Relaxed point defects in MgSnZnO4 (P4122)

Each is one defect in a periodic cell, named by the atoms that it adds and removes. Nearby atoms may have rearranged, and its site needn't be the most stable one. Unless it was free, the lattice is the bulk crystal's, which may come from another functional.

One Zn vacancy (Mg16O64Sn16Zn15, net moment 2 μB), relaxed in r2SCAN:
111
Lattice="6.0982 6.0982 -8.6219 6.0982 -6.0982 -8.6219 -6.0982 -6.0982 -8.6219" pbc="T T T"
Mg 4.631 -6.15 -23.701
O 4.551 -6.182 -21.634
Zn 4.594 -4.574 -20.484
O 2.909 -7.643 -19.482
Sn 7.519 -3.039 -19.418
O 2.906 -4.551 -19.322
O 6.167 -4.556 -19.307
Zn 4.565 -7.621 -18.309
Zn 4.572 -1.526 -18.321
O 1.543 -9.295 -17.333
O 1.538 -6.033 -17.316
O 1.547 -3.192 -17.321
O 7.646 -3.187 -17.33
O 4.565 -6.019 -17.173
Mg 0.004 -4.684 -17.245
Sn 3.046 -4.678 -17.248
Mg 6.094 -4.666 -17.241
O 4.547 -3.194 -17.165
Zn 1.524 -1.504 -16.159
Zn 7.612 -1.525 -16.182
Zn 1.543 -7.647 -16.149
O -0.212 -10.701 -15.3
O -0.071 -4.56 -15.164
O 6.026 -4.561 -15.164
O 3.196 -4.545 -15.173
Sn -1.456 -9.098 -15.09
Mg -1.416 -6.086 -15.082
Mg 4.677 -6.104 -15.088
Sn -1.428 -3.06 -15.09
Sn 4.679 -3.049 -15.101
Mg 4.688 0.018 -15.095
O -0.081 -7.629 -15.022
O 3.202 -7.63 -15.012
O 3.193 -1.555 -14.997
O 9.279 -1.559 -15.008
O -0.084 -1.547 -15.009
O 6.025 -1.536 -15.014
Zn 1.535 -4.576 -14.023
Zn 7.621 1.535 -13.998
O -1.555 -9.003 -13.024
O -1.536 -6.171 -13.007
O 4.557 -6.178 -13.011
O -1.559 -2.918 -13.013
O 4.572 -2.922 -13.017
O 4.567 -0.081 -12.999
Sn -3.049 -7.517 -12.92
Mg 0.018 -7.508 -12.926
Sn 3.038 -7.531 -12.93
O 1.557 -2.899 -12.854
O 7.647 -2.907 -12.853
Mg -0.052 -1.467 -12.942
Sn 3.098 -1.456 -12.931
Mg 6.11 -1.416 -12.939
Sn 9.136 -1.428 -12.931
O 7.636 -0.071 -12.857
O 1.53 -8.889 -12.794
O 1.548 -6.127 -12.848
O 1.495 -0.212 -12.721
Zn 4.577 -4.595 -11.866
Zn 4.55 1.543 -11.872
Zn -1.525 -4.584 -11.839
O -3.194 -7.65 -10.856
O 0.08 -1.531 -10.859
O 2.919 -1.548 -10.853
O 6.177 -1.542 -10.858
O 0.067 -7.613 -10.826
O 2.926 -7.616 -10.826
Mg 1.426 -6.097 -10.774
Sn 7.535 -3.05 -10.777
Sn 1.438 -3.047 -10.778
Mg 7.512 0.004 -10.776
Sn 7.519 3.046 -10.773
O 6.18 -4.563 -10.724
O -3.187 -4.55 -10.691
O 0.088 -4.548 -10.707
O 2.921 -4.538 -10.691
Mg 1.414 0.014 -10.706
O 2.901 1.543 -10.688
O 6.164 1.538 -10.705
Zn 4.592 -1.507 -9.7
Zn 4.575 4.565 -9.712
O -4.556 -6.029 -8.714
O 1.55 -6.011 -8.692
Mg 6.113 -4.684 -8.693
O 1.561 -3.177 -8.708
O 1.535 0.082 -8.675
O -1.514 -6.031 -8.573
Sn -3.039 -4.677 -8.603
Mg 0.002 -4.672 -8.625
Sn 3.051 -4.661 -8.621
O -1.518 -3.172 -8.574
Sn 3.048 1.437 -8.622
O 4.567 -6.018 -8.54
O 4.55 -3.179 -8.546
O 4.556 0.079 -8.542
O 4.554 2.909 -8.539
Zn 1.503 -1.521 -7.534
O -2.791 -4.568 -6.605
O -0.028 -4.55 -6.551
O 3.2 -4.542 -6.545
Sn -1.433 -3.06 -6.469
O 3.191 1.549 -6.547
O -0.08 -1.541 -6.389
O 3.176 -1.526 -6.382
Zn 1.522 1.522 -5.389
O -1.531 -2.896 -4.387
Mg -0.006 -1.421 -4.311
O 1.553 -2.902 -4.226
O 1.537 -0.072 -4.235
O 0.079 -1.533 -2.226
Mg 1.433 -0.004 -2.158
